Relaxed structures: P63/mmc Nb2GaC(0001) on Pm-3m Ti3AlC(100)

12 cells of Nb2GaC(0001) on 6 of Ti3AlC(100), with [11-20] along [012]; the film is strained by +4.7% and −2.2% in the plane and −1.1% along its normal. The learned potential PET-MAD placed the film on the substrate, for up to three pairs of terminations. DFT then relaxed up to 6 Å on each side of the interface, with the rest of the substrate held and the rest of the film rigid, and the same atoms of each slab alone.

The interface (18 Al, 42 C, 24 Ga, 48 Nb and 54 Ti atoms), relaxed in r2SCAN+rVV10:
186
Lattice="4.163 8.326 0 -8.326 8.326 0 0 0 38.4" pbc="T T F"
Ti -2.082 2.083 7.3
Ti -6.245 6.246 7.3
Ti -2.082 6.246 7.3
Ti 2.081 6.246 7.3
Ti -6.245 10.409 7.3
Ti -2.082 10.409 7.3
Al -4.16 4.165 7.382
Al 0.003 4.165 7.382
Al -8.323 8.328 7.382
Al -4.16 8.328 7.382
Al 0.003 8.328 7.382
Al -4.16 12.491 7.382
C -2.081 2.081 9.313
Ti 0 2.081 9.322
Ti -2.078 4.162 9.324
C -6.244 6.244 9.313
Ti -4.163 6.244 9.322
C -2.081 6.244 9.313
Ti 0 6.244 9.322
C 2.082 6.244 9.313
Ti -6.241 8.325 9.324
Ti -2.078 8.325 9.324
Ti 2.085 8.325 9.324
C -6.244 10.407 9.313
Ti -4.163 10.407 9.322
C -2.081 10.407 9.313
Ti 0 10.407 9.322
Ti -6.241 12.488 9.324
Ti -2.078 12.488 9.324
Ti -4.163 14.57 9.322
Al 0.001 0.003 11.396
Ti -2.079 2.082 11.389
Al -4.162 4.166 11.396
Al 0.001 4.166 11.396
Ti -6.241 6.245 11.389
Ti -2.079 6.245 11.389
Ti 2.084 6.245 11.389
Al -4.162 8.329 11.396
Al 0.001 8.329 11.396
Ti -6.241 10.408 11.389
Ti -2.079 10.408 11.389
Al -4.162 12.492 11.396
Ti -2.05 4.167 13.424
Ti 2.05 4.158 13.429
Ti -4.153 6.237 13.445
Ti -0.005 6.28 13.446
Ti -4.167 10.418 13.45
Ti 0.006 2.034 13.451
C -2.075 2.079 13.47
C 2.075 6.244 13.467
C -2.075 6.255 13.473
Ti -6.199 8.31 13.488
Ti -2.113 8.346 13.492
Ti 2.077 8.323 13.468
C -6.249 10.398 13.477
C -2.079 10.425 13.492
Ti 0.006 10.418 13.462
Ti -2.078 12.492 13.511
Ti -4.169 14.569 13.474
C -2.081 14.559 13.489
Ti -2.011 2.104 15.541
Al -4.085 4.179 15.462
Al -0.006 4.156 15.477
Ti 1.988 6.204 15.537
Ti -2.075 6.261 15.55
Al -0.022 8.413 15.522
Al -4.238 12.493 15.46
Al -4.146 16.541 15.538
Ti -6.143 6.235 15.595
Al -4.147 8.327 15.563
Ti -6.253 10.377 15.557
Ti -2.132 10.445 15.604
Ti -2.081 12.515 17.173
Ti 0.038 1.821 17.524
Ti -0.035 6.395 17.495
Ti 2.024 8.331 17.466
Ti -4.253 14.306 17.527
Ti -4.113 5.94 17.641
Ti -6.082 8.198 17.581
Ti -2.167 8.466 17.581
Ti 0.09 10.731 17.56
Ti -4.21 10.758 17.627
C -2.013 2.089 17.668
Ti 1.74 4.115 17.652
Ti -1.747 4.189 17.671
C 2.017 6.237 17.673
C -2.087 6.339 17.655
C -6.233 10.317 17.664
C -2.045 10.527 18.11
C -2.12 14.464 18.287
Nb -2.077 12.572 19.829
Nb -1.468 1.496 19.871
Nb -1.748 6.821 19.856
Nb 1.498 6.874 19.861
Nb -0.463 9.633 19.941
Nb -6.539 9.888 19.868
Nb -3.672 15.381 19.93
Nb -3.211 4.151 20.026
Nb 0.017 4.18 19.971
Nb -4.923 6.986 20.031
Nb -3.383 9.693 19.991
Nb -5.099 12.53 20
C -0.186 7.793 21.091
C 2.926 7.926 21.096
C 1.123 10.625 21.146
C 0.118 2.355 21.153
C -4.758 5.138 21.205
C -1.635 5.083 21.188
C 1.562 5.115 21.164
C -3.322 7.858 21.18
C -6.449 7.972 21.216
C -5.027 10.694 21.182
C -1.95 10.685 21.183
C -3.639 13.503 21.174
Nb 0.25 0.545 22.341
Nb 1.305 8.797 22.331
Nb -1.496 3.252 22.376
Nb -0.079 6.046 22.351
Nb -3.217 6.056 22.394
Nb -1.783 8.78 22.357
Nb -4.941 8.862 22.398
Nb -6.671 11.617 22.375
Nb -3.513 11.624 22.363
Nb -0.454 11.578 22.377
Nb -5.264 14.421 22.355
Nb -2.164 14.386 22.42
Ga -1.302 1.454 24.514
Ga -3.036 4.229 24.514
Ga 0.086 4.229 24.514
Ga -4.771 7.004 24.514
Ga -1.649 7.005 24.514
Ga 1.474 7.005 24.514
Ga -6.505 9.78 24.514
Ga -3.383 9.78 24.514
Ga -0.261 9.78 24.514
Ga -5.118 12.555 24.514
Ga -1.996 12.555 24.514
Ga -3.73 15.331 24.514
Nb -1.458 3.282 26.654
Nb -3.193 6.058 26.654
Nb -0.071 6.058 26.654
Nb -8.05 8.833 26.654
Nb -4.927 8.833 26.654
Nb -1.805 8.833 26.654
Nb 1.317 8.833 26.654
Nb -6.662 11.608 26.654
Nb -3.54 11.608 26.654
Nb -0.417 11.608 26.654
Nb -5.274 14.384 26.654
Nb -2.152 14.384 26.654
C 0.147 2.35 27.862
C -4.71 5.125 27.862
C -1.587 5.125 27.862
C 1.535 5.125 27.862
C -6.444 7.9 27.862
C -3.322 7.901 27.862
C -0.2 7.901 27.862
C 2.923 7.901 27.862
C -5.057 10.676 27.862
C -1.934 10.676 27.862
C 1.188 10.676 27.862
C -3.669 13.451 27.862
Nb -1.364 1.419 29.07
Nb -3.098 4.194 29.07
Nb 0.024 4.194 29.07
Nb -4.833 6.97 29.07
Nb -1.711 6.97 29.07
Nb 1.412 6.97 29.07
Nb -6.568 9.745 29.07
Nb -3.445 9.745 29.07
Nb -0.323 9.745 29.07
Nb -5.18 12.52 29.07
Nb -2.058 12.52 29.07
Nb -3.792 15.296 29.07
Ga 0.226 0.483 31.157
Ga -1.508 3.259 31.157
Ga 1.614 3.259 31.157
Ga -3.243 6.034 31.157
Ga -0.121 6.034 31.157
Ga 3.002 6.034 31.157
Ga -4.977 8.809 31.157
Ga -1.855 8.809 31.157
Ga 1.267 8.809 31.157
Ga -3.59 11.585 31.157
Ga -0.467 11.585 31.157
Ga -2.202 14.36 31.157

The strained slab of P63/mmc Nb2GaC(0001) alone (24 C, 24 Ga and 48 Nb atoms), relaxed in r2SCAN+rVV10:
96
Lattice="4.163 8.326 0 -8.326 8.326 0 0 0 25.6" pbc="T T F"
Nb -1.392 1.398 7.204
Nb -3.127 4.174 7.204
Nb -0.004 4.174 7.204
Nb -4.861 6.949 7.204
Nb -1.739 6.949 7.204
Nb 1.383 6.949 7.204
Nb -6.596 9.724 7.204
Nb -3.474 9.724 7.204
Nb -0.352 9.724 7.204
Nb -5.208 12.5 7.204
Nb -2.086 12.5 7.204
Nb -3.821 15.275 7.204
C 0.13 2.334 8.334
C -4.727 5.11 8.334
C -1.605 5.109 8.334
C 1.517 5.109 8.334
C -6.462 7.885 8.334
C -3.34 7.885 8.334
C -0.217 7.885 8.334
C 2.905 7.885 8.334
C -5.074 10.66 8.334
C -1.952 10.66 8.334
C 1.17 10.66 8.334
C -3.687 13.435 8.334
Nb -1.477 3.268 9.566
Nb -3.212 6.044 9.566
Nb -0.089 6.044 9.565
Nb -8.068 8.819 9.566
Nb -4.946 8.819 9.566
Nb -1.824 8.819 9.566
Nb 1.298 8.819 9.566
Nb -6.681 11.595 9.566
Nb -3.558 11.595 9.566
Nb -0.436 11.595 9.565
Nb -5.293 14.37 9.566
Nb -2.171 14.37 9.566
Ga -1.315 1.439 11.722
Ga -3.049 4.214 11.722
Ga 0.073 4.214 11.722
Ga -4.784 6.989 11.722
Ga -1.662 6.989 11.722
Ga 1.46 6.989 11.722
Ga -6.519 9.765 11.722
Ga -3.396 9.765 11.722
Ga -0.274 9.765 11.722
Ga -5.131 12.54 11.722
Ga -2.009 12.54 11.722
Ga -3.743 15.316 11.722
Nb -1.471 3.267 13.862
Nb -3.206 6.043 13.862
Nb -0.084 6.043 13.862
Nb -8.063 8.818 13.862
Nb -4.941 8.818 13.862
Nb -1.818 8.818 13.862
Nb 1.304 8.818 13.862
Nb -6.675 11.593 13.862
Nb -3.553 11.593 13.862
Nb -0.431 11.593 13.862
Nb -5.287 14.369 13.862
Nb -2.165 14.369 13.862
C 0.134 2.335 15.07
C -4.723 5.11 15.07
C -1.601 5.11 15.07
C 1.522 5.11 15.07
C -6.457 7.886 15.07
C -3.335 7.886 15.07
C -0.213 7.886 15.07
C 2.909 7.886 15.07
C -5.07 10.661 15.07
C -1.948 10.661 15.07
C 1.175 10.661 15.07
C -3.682 13.436 15.07
Nb -1.377 1.404 16.279
Nb -3.112 4.179 16.279
Nb 0.011 4.179 16.279
Nb -4.846 6.955 16.279
Nb -1.724 6.955 16.279
Nb 1.398 6.955 16.279
Nb -6.581 9.73 16.279
Nb -3.459 9.73 16.279
Nb -0.336 9.73 16.279
Nb -5.193 12.505 16.279
Nb -2.071 12.505 16.279
Nb -3.805 15.281 16.279
Ga 0.213 0.468 18.365
Ga -1.521 3.244 18.365
Ga 1.601 3.244 18.365
Ga -3.256 6.019 18.365
Ga -0.134 6.019 18.365
Ga 2.989 6.019 18.365
Ga -4.99 8.794 18.365
Ga -1.868 8.794 18.365
Ga 1.254 8.794 18.365
Ga -3.603 11.57 18.365
Ga -0.481 11.57 18.365
Ga -2.215 14.345 18.365

The interface (18 Al, 42 C, 24 Ga, 48 Nb and 54 Ti atoms), relaxed in r2SCAN+rVV10:
186
Lattice="4.163 8.326 0 -8.326 8.326 0 0 0 38.4" pbc="T T F"
C -2.082 2.08 7.163
C -6.245 6.243 7.163
C -2.082 6.243 7.163
C 2.081 6.243 7.163
C -6.245 10.406 7.163
C -2.082 10.406 7.163
Ti 0 2.081 7.451
Ti -2.083 4.161 7.45
Ti 2.08 4.161 7.45
Ti -4.163 6.244 7.451
Ti 0 6.244 7.451
Ti -6.246 8.324 7.45
Ti -2.083 8.324 7.45
Ti 2.08 8.324 7.45
Ti -4.163 10.407 7.451
Ti -0.001 10.407 7.451
Ti -2.083 12.487 7.45
Ti -4.163 14.57 7.451
Al -0.001 0.001 9.35
Al -4.164 4.164 9.35
Al -0.002 4.164 9.35
Ti -2.083 6.244 9.38
Ti 2.08 6.244 9.38
Al -4.164 8.327 9.35
Al -0.001 8.327 9.35
Ti -6.246 10.407 9.38
Ti -2.083 10.407 9.38
Ti 2.08 10.407 9.38
Al -4.164 12.49 9.35
Ti -2.083 14.57 9.38
Ti -0.004 2.078 11.446
Ti -2.08 4.162 11.447
Ti -4.167 6.241 11.446
C -2.085 6.243 11.435
Ti -0.004 6.241 11.446
C 2.078 6.243 11.435
Ti -6.243 8.325 11.447
Ti -2.08 8.325 11.447
Ti 2.083 8.325 11.447
C -6.248 10.406 11.435
Ti -4.167 10.404 11.446
C -2.085 10.406 11.435
Ti -0.004 10.404 11.446
C 2.078 10.406 11.435
Ti -6.243 12.488 11.447
Ti -2.08 12.488 11.447
Ti -4.167 14.567 11.446
C -2.085 14.569 11.435
Ti -2.069 2.074 13.521
Al -0.005 4.145 13.51
Ti -2.082 6.241 13.507
Ti 2.058 6.236 13.508
Ti -6.228 6.26 13.509
Al -4.162 8.334 13.51
Al -0.015 8.329 13.499
Ti -6.249 10.39 13.528
Ti -2.098 10.402 13.518
Al -4.174 12.5 13.506
Al 0.008 12.476 13.501
Al -4.16 16.639 13.508
Ti 2.039 8.301 15.54
Ti -0.007 10.397 15.55
Ti -2.076 12.508 15.518
Ti -4.166 14.591 15.549
Ti -0.002 1.962 15.597
Ti -2.032 4.122 15.558
Ti 1.986 4.155 15.586
Ti -4.141 6.196 15.559
C -2.086 6.239 15.576
C 2.063 6.226 15.589
C -6.23 6.258 15.588
Ti -0.029 6.282 15.554
Ti -6.139 8.325 15.615
Ti -2.138 8.348 15.566
C -6.254 10.402 15.627
C -2.084 10.434 15.623
C 2.076 10.364 15.629
Ti -4.168 10.495 15.568
Al -3.988 4.094 17.622
Ti -2.093 6.193 17.65
Al -4.277 12.804 17.621
Al -0.115 4.123 17.666
Ti -5.957 6.107 17.67
Ti 1.742 6.331 17.664
Al -4.043 8.311 17.703
Al -0.242 8.362 17.674
Ti 2.167 10.108 17.743
Ti -6.149 10.491 17.743
Ti -2.253 10.744 17.727
Al -4.053 16.355 17.67
Nb -1.925 3.584 20.012
Nb -3.697 6.259 20.033
Nb -0.441 6.272 20.013
Nb -2.232 8.955 19.983
Nb -0.182 0.821 20.138
Nb 1.261 3.531 20.081
Nb -5.397 8.989 20.078
Nb 0.883 9.03 20.119
Nb -3.962 11.742 20.105
Nb -0.901 11.804 20.089
Nb 2.684 6.265 20.178
Nb -2.687 14.592 20.207
C -2.124 7.167 21.237
C -3.852 9.921 21.25
C -0.744 9.962 21.245
C -3.523 4.436 21.272
C -0.391 4.451 21.265
C -5.282 7.193 21.32
C 1.038 7.203 21.301
C -6.971 10.011 21.308
C 2.368 10.033 21.305
C -5.572 12.748 21.307
C -2.474 12.722 21.3
C -4.23 15.632 21.357
Nb -0.281 2.632 22.507
Nb -5.118 5.35 22.511
Nb -2.006 5.373 22.464
Nb 1.116 5.373 22.508
Nb -3.722 8.125 22.487
Nb -0.617 8.14 22.489
Nb -6.862 8.173 22.54
Nb 2.496 8.169 22.542
Nb -5.461 10.915 22.507
Nb -2.34 10.868 22.491
Nb 0.768 10.924 22.497
Nb -4.066 13.678 22.537
Ga -0.096 0.766 24.651
Ga -1.83 3.542 24.651
Ga 1.292 3.542 24.651
Ga -3.565 6.317 24.651
Ga -0.443 6.317 24.651
Ga 2.68 6.317 24.651
Ga -5.299 9.092 24.651
Ga -2.177 9.092 24.651
Ga 0.945 9.093 24.651
Ga -3.912 11.868 24.651
Ga -0.79 11.868 24.651
Ga -2.524 14.643 24.651
Nb -0.252 2.595 26.791
Nb -5.109 5.37 26.791
Nb -1.987 5.37 26.791
Nb 1.136 5.37 26.791
Nb -6.844 8.146 26.791
Nb -3.721 8.146 26.791
Nb -0.599 8.146 26.791
Nb 2.523 8.146 26.791
Nb -5.456 10.921 26.791
Nb -2.334 10.921 26.791
Nb 0.789 10.921 26.791
Nb -4.068 13.696 26.791
C -3.504 4.438 27.999
C -0.381 4.438 27.999
C -5.238 7.213 27.999
C -2.116 7.213 27.999
C 1.006 7.213 27.999
C -6.973 9.989 27.999
C -3.851 9.989 27.999
C -0.728 9.989 27.999
C 2.394 9.989 27.999
C -5.585 12.764 27.999
C -2.463 12.764 27.999
C -4.197 15.539 27.999
Nb -0.158 0.732 29.208
Nb -1.892 3.507 29.208
Nb 1.23 3.507 29.208
Nb -3.627 6.282 29.208
Nb -0.505 6.282 29.208
Nb 2.618 6.282 29.208
Nb -5.362 9.058 29.208
Nb -2.239 9.058 29.208
Nb 0.883 9.058 29.208
Nb -3.974 11.833 29.208
Nb -0.852 11.833 29.208
Nb -2.586 14.608 29.208
Ga -0.302 2.571 31.294
Ga -5.159 5.347 31.294
Ga -2.037 5.347 31.294
Ga 1.085 5.347 31.294
Ga -6.894 8.122 31.294
Ga -3.771 8.122 31.294
Ga -0.649 8.122 31.294
Ga 2.473 8.122 31.294
Ga -5.506 10.897 31.294
Ga -2.384 10.897 31.294
Ga 0.739 10.897 31.294
Ga -4.118 13.673 31.294

The interface (18 Al, 42 C, 24 Ga, 48 Nb and 54 Ti atoms), relaxed in r2SCAN+rVV10:
186
Lattice="4.163 8.326 0 -8.326 8.326 0 0 0 38.4" pbc="T T F"
Ti -2.082 2.083 7.439
Ti -6.245 6.246 7.439
Ti -2.082 6.246 7.439
Ti 2.081 6.246 7.439
Ti -6.245 10.409 7.439
Ti -2.082 10.409 7.439
Al -4.16 4.165 7.522
Al 0.003 4.165 7.522
Al -8.323 8.328 7.522
Al -4.16 8.328 7.522
Al 0.003 8.328 7.522
Al -4.16 12.491 7.522
C -2.081 2.081 9.453
Ti 0 2.081 9.462
Ti -2.078 4.162 9.464
C -6.244 6.244 9.453
Ti -4.163 6.244 9.462
C -2.081 6.244 9.453
Ti 0 6.244 9.462
C 2.082 6.244 9.453
Ti -6.241 8.325 9.464
Ti -2.078 8.325 9.464
Ti 2.085 8.325 9.464
C -6.244 10.407 9.453
Ti -4.163 10.407 9.462
C -2.081 10.407 9.453
Ti 0 10.407 9.462
Ti -6.241 12.488 9.464
Ti -2.078 12.488 9.464
Ti -4.163 14.57 9.462
Al 0.001 0.003 11.536
Ti -2.079 2.082 11.528
Al -4.162 4.166 11.536
Al 0.001 4.166 11.536
Ti -6.241 6.245 11.528
Ti -2.079 6.245 11.528
Ti 2.084 6.245 11.528
Al -4.162 8.329 11.536
Al 0.001 8.329 11.536
Ti -6.241 10.408 11.528
Ti -2.079 10.408 11.528
Al -4.162 12.492 11.536
C -2.081 2.092 13.61
Ti 0.001 2.086 13.641
Ti -2.083 4.171 13.646
C -6.244 6.245 13.601
C -2.079 6.246 13.604
Ti 0.007 6.234 13.585
C 2.083 6.246 13.604
Ti -6.252 8.321 13.627
Ti -2.041 8.331 13.586
Ti 2.05 8.333 13.595
C -6.243 10.401 13.611
Ti -4.157 10.37 13.588
C -2.082 10.408 13.643
Ti -0.006 10.437 13.586
Ti -6.204 12.485 13.598
Ti -2.117 12.485 13.593
Ti -4.167 14.586 13.58
Ti -4.162 6.251 13.658
Al 0.048 4.164 15.633
Al 4.122 8.339 15.642
Ti 2.091 6.247 15.672
Ti -1.985 6.344 15.678
Al -4.152 8.31 15.663
Al 0.008 8.35 15.685
Ti -6.164 10.392 15.697
Ti 1.99 10.41 15.694
Al -4.166 12.462 15.677
Al -0.027 12.495 15.663
Ti -2.183 14.501 15.672
Ti -2.075 10.393 15.751
Ti -2.022 4.223 17.541
Ti 0.004 2.118 17.569
Ti -4.175 6.24 17.6
Ti -6.344 8.274 17.597
C 2.09 6.246 17.745
C -2.086 2.16 17.819
Ti 0.071 6.12 17.761
C -2.052 6.281 17.785
Ti 1.96 8.43 17.825
C -6.236 10.345 17.834
Ti -6.073 12.393 17.825
C -2.117 14.516 17.771
Ti -4.216 14.672 17.779
Ti -4.157 10.058 17.903
C -2.086 10.397 17.88
Ti -0.007 10.754 17.94
Ti -2.352 12.475 17.925
Ti -1.815 8.321 17.955
Ga 0.28 4.129 19.7
Ga 3.963 8.404 19.676
Ga -2.123 2.485 19.823
Ga -4.263 4.639 19.751
Ga -1.615 6.056 19.77
Ga 2.097 6.307 19.771
Ga -4.114 7.798 19.754
Ga 0.162 8.395 19.759
Ga -6.122 10.02 19.85
Ga -4.297 12.445 19.789
Ga -2.511 14.76 19.777
Ga -2.112 10.394 19.914
Nb 0.464 6.27 21.914
Nb 1.953 8.968 21.901
Nb -6.092 11.871 21.899
Nb -4.6 14.586 21.915
Nb -0.876 3.464 22.044
Nb -7.405 9.024 22.044
Nb -1.211 8.999 22.025
Nb -4.308 9.109 22.015
Nb 0.217 11.655 22.008
Nb -2.897 11.832 22.026
Nb -5.577 6.211 22.075
Nb -2.67 6.239 22.077
C 2.146 5.351 23.112
C -2.354 2.46 23.223
C 0.757 2.556 23.155
C -0.996 5.294 23.185
C -5.805 8.115 23.185
C -2.73 8.093 23.205
C 0.433 8.059 23.176
C 3.541 8.072 23.181
C -1.307 10.82 23.232
C -4.453 10.945 23.165
C -3.021 13.658 23.2
C -4.07 5.211 23.265
Nb -0.736 1.581 24.39
Nb -2.483 4.342 24.427
Nb 0.644 4.391 24.375
Nb -1.101 7.128 24.4
Nb 2.035 7.127 24.354
Nb -4.238 7.186 24.438
Nb -2.843 9.933 24.415
Nb 0.311 9.859 24.412
Nb -5.952 9.988 24.394
Nb -4.576 12.735 24.37
Nb -1.434 12.668 24.427
Nb -3.159 15.48 24.397
Ga -0.919 3.421 26.532
Ga -5.776 6.196 26.532
Ga -2.653 6.196 26.532
Ga 0.469 6.196 26.532
Ga -7.51 8.971 26.532
Ga -4.388 8.971 26.532
Ga -1.266 8.971 26.532
Ga 1.857 8.971 26.532
Ga -6.123 11.746 26.532
Ga -3 11.746 26.532
Ga 0.122 11.746 26.532
Ga -4.735 14.522 26.532
Nb -0.761 1.592 28.678
Nb -2.496 4.367 28.678
Nb 0.626 4.367 28.678
Nb -4.231 7.143 28.678
Nb -1.108 7.143 28.678
Nb 2.014 7.143 28.678
Nb -5.965 9.918 28.678
Nb -2.843 9.918 28.678
Nb 0.279 9.918 28.678
Nb -4.578 12.693 28.678
Nb -1.455 12.693 28.678
Nb -3.19 15.469 28.678
C -2.361 2.526 29.863
C 0.761 2.526 29.863
C -4.096 5.301 29.863
C -0.974 5.301 29.863
C 2.148 5.302 29.863
C -5.831 8.077 29.863
C -2.708 8.077 29.863
C 0.414 8.077 29.863
C 3.536 8.077 29.863
C -4.443 10.852 29.863
C -1.321 10.852 29.863
C -3.055 13.628 29.863
Nb -0.847 3.457 31.015
Nb -5.704 6.233 31.015
Nb -2.581 6.233 31.015
Nb 0.541 6.233 31.015
Nb -7.438 9.008 31.015
Nb -4.316 9.008 31.015
Nb -1.194 9.008 31.015
Nb 1.929 9.008 31.015
Nb -6.051 11.783 31.015
Nb -2.928 11.783 31.015
Nb 0.194 11.783 31.015
Nb -4.663 14.559 31.015

The strained slab of P63/mmc Nb2GaC(0001) alone (24 C, 24 Ga and 48 Nb atoms), relaxed in r2SCAN+rVV10:
96
Lattice="4.163 8.326 0 -8.326 8.326 0 0 0 25.6" pbc="T T F"
Ga -0.663 1.641 7.191
Ga -2.397 4.416 7.191
Ga 0.725 4.416 7.191
Ga -4.132 7.191 7.191
Ga -1.01 7.191 7.191
Ga 2.112 7.191 7.191
Ga -5.867 9.967 7.191
Ga -2.744 9.967 7.191
Ga 0.378 9.967 7.191
Ga -4.479 12.742 7.191
Ga -1.357 12.742 7.191
Ga -3.091 15.517 7.191
Nb -0.835 3.462 9.349
Nb -5.691 6.237 9.349
Nb -2.569 6.237 9.349
Nb 0.553 6.237 9.349
Nb -7.426 9.012 9.349
Nb -4.304 9.012 9.349
Nb -1.181 9.012 9.349
Nb 1.941 9.012 9.349
Nb -6.038 11.788 9.349
Nb -2.916 11.788 9.349
Nb 0.206 11.788 9.349
Nb -4.651 14.563 9.349
C -2.355 2.525 10.552
C 0.767 2.525 10.552
C -4.09 5.301 10.552
C -0.967 5.301 10.552
C 2.155 5.301 10.552
C -5.824 8.076 10.552
C -2.702 8.076 10.552
C 0.42 8.076 10.552
C 3.543 8.076 10.552
C -4.436 10.851 10.552
C -1.314 10.851 10.552
C -3.049 13.627 10.552
Nb -0.746 1.591 11.756
Nb -2.481 4.367 11.756
Nb 0.642 4.367 11.756
Nb -4.215 7.142 11.756
Nb -1.093 7.142 11.756
Nb 2.029 7.142 11.756
Nb -5.95 9.917 11.756
Nb -2.828 9.917 11.756
Nb 0.295 9.917 11.756
Nb -4.562 12.693 11.756
Nb -1.44 12.693 11.756
Nb -3.174 15.468 11.756
Ga -0.911 3.417 13.882
Ga -5.768 6.192 13.882
Ga -2.646 6.192 13.882
Ga 0.476 6.192 13.882
Ga -7.503 8.968 13.882
Ga -4.38 8.968 13.882
Ga -1.258 8.968 13.882
Ga 1.864 8.968 13.882
Ga -6.115 11.743 13.882
Ga -2.993 11.743 13.882
Ga 0.13 11.743 13.882
Ga -4.727 14.518 13.882
Nb -0.754 1.589 16.028
Nb -2.488 4.364 16.028
Nb 0.634 4.364 16.028
Nb -4.223 7.139 16.028
Nb -1.101 7.139 16.028
Nb 2.022 7.139 16.028
Nb -5.957 9.915 16.028
Nb -2.835 9.915 16.028
Nb 0.287 9.915 16.028
Nb -4.57 12.69 16.028
Nb -1.448 12.69 16.028
Nb -3.182 15.465 16.028
C -2.354 2.523 17.213
C 0.769 2.523 17.213
C -4.088 5.298 17.213
C -0.966 5.298 17.213
C 2.156 5.298 17.213
C -5.823 8.073 17.213
C -2.701 8.073 17.213
C 0.422 8.073 17.213
C 3.544 8.074 17.213
C -4.435 10.849 17.213
C -1.313 10.849 17.213
C -3.048 13.624 17.213
Nb -0.839 3.454 18.365
Nb -5.696 6.229 18.365
Nb -2.574 6.229 18.365
Nb 0.548 6.229 18.365
Nb -7.431 9.005 18.365
Nb -4.308 9.005 18.365
Nb -1.186 9.005 18.365
Nb 1.936 9.005 18.365
Nb -6.043 11.78 18.365
Nb -2.921 11.78 18.365
Nb 0.202 11.78 18.365
Nb -4.655 14.555 18.365
